Relaxed structures: Fm-3m Rh(111) on P4/mmm FePt(101)

2 cells of Rh(111) on 1 of FePt(101), with [10-1] along [010]; the film is strained by +1.6% and −0.9% in the plane and +0.0% along its normal. The learned potential PET-MAD placed the film on the substrate, for up to three pairs of terminations. DFT then relaxed up to 6 Å on each side of the interface, with the rest of the substrate held and the rest of the film rigid, and the same atoms of each slab alone.

The interface (Fe6Pt6Rh12), relaxed in r2SCAN+rVV10:
24
Lattice="2.7272 0 0 0 4.6038 0 0 0 38.4" pbc="T T F"
Fe 0 1.13 7.215
Pt 1.364 3.432 7.215
Pt 1.364 0.444 9.412
Fe 0 2.746 9.412
Pt 1.364 2.059 11.61
Fe 0 4.361 11.61
Fe 0 1.386 13.817
Pt 1.364 3.69 13.79
Pt 1.364 0.67 16.01
Fe 0 2.97 15.957
Pt 1.364 2.383 18.15
Fe 0 0.047 18.22
Rh 1.364 0.778 20.356
Rh 0 3.102 20.387
Rh 1.364 3.846 22.544
Rh 0.001 1.539 22.584
Rh 0.001 0.005 24.743
Rh 1.365 2.309 24.748
Rh 1.364 0.751 26.932
Rh 0.001 3.053 26.932
Rh 2.726 1.5 29.094
Rh 1.363 3.802 29.094
Rh 1.366 2.254 31.227
Rh 0.002 4.556 31.227

The strained slab of Fm-3m Rh(111) alone (Rh12), relaxed in r2SCAN+rVV10:
12
Lattice="2.7272 0 0 0 4.6038 0 0 0 24" pbc="T T F"
Rh 1.368 0.761 6.597
Rh 0.004 3.063 6.597
Rh 0.004 1.516 8.736
Rh 1.368 3.818 8.736
Rh 1.367 2.271 10.909
Rh 0.004 4.573 10.909
Rh 1.367 0.722 13.099
Rh 0.003 3.024 13.099
Rh 0.002 1.471 15.26
Rh 1.365 3.773 15.26
Rh 1.368 2.225 17.393
Rh 0.005 4.527 17.393
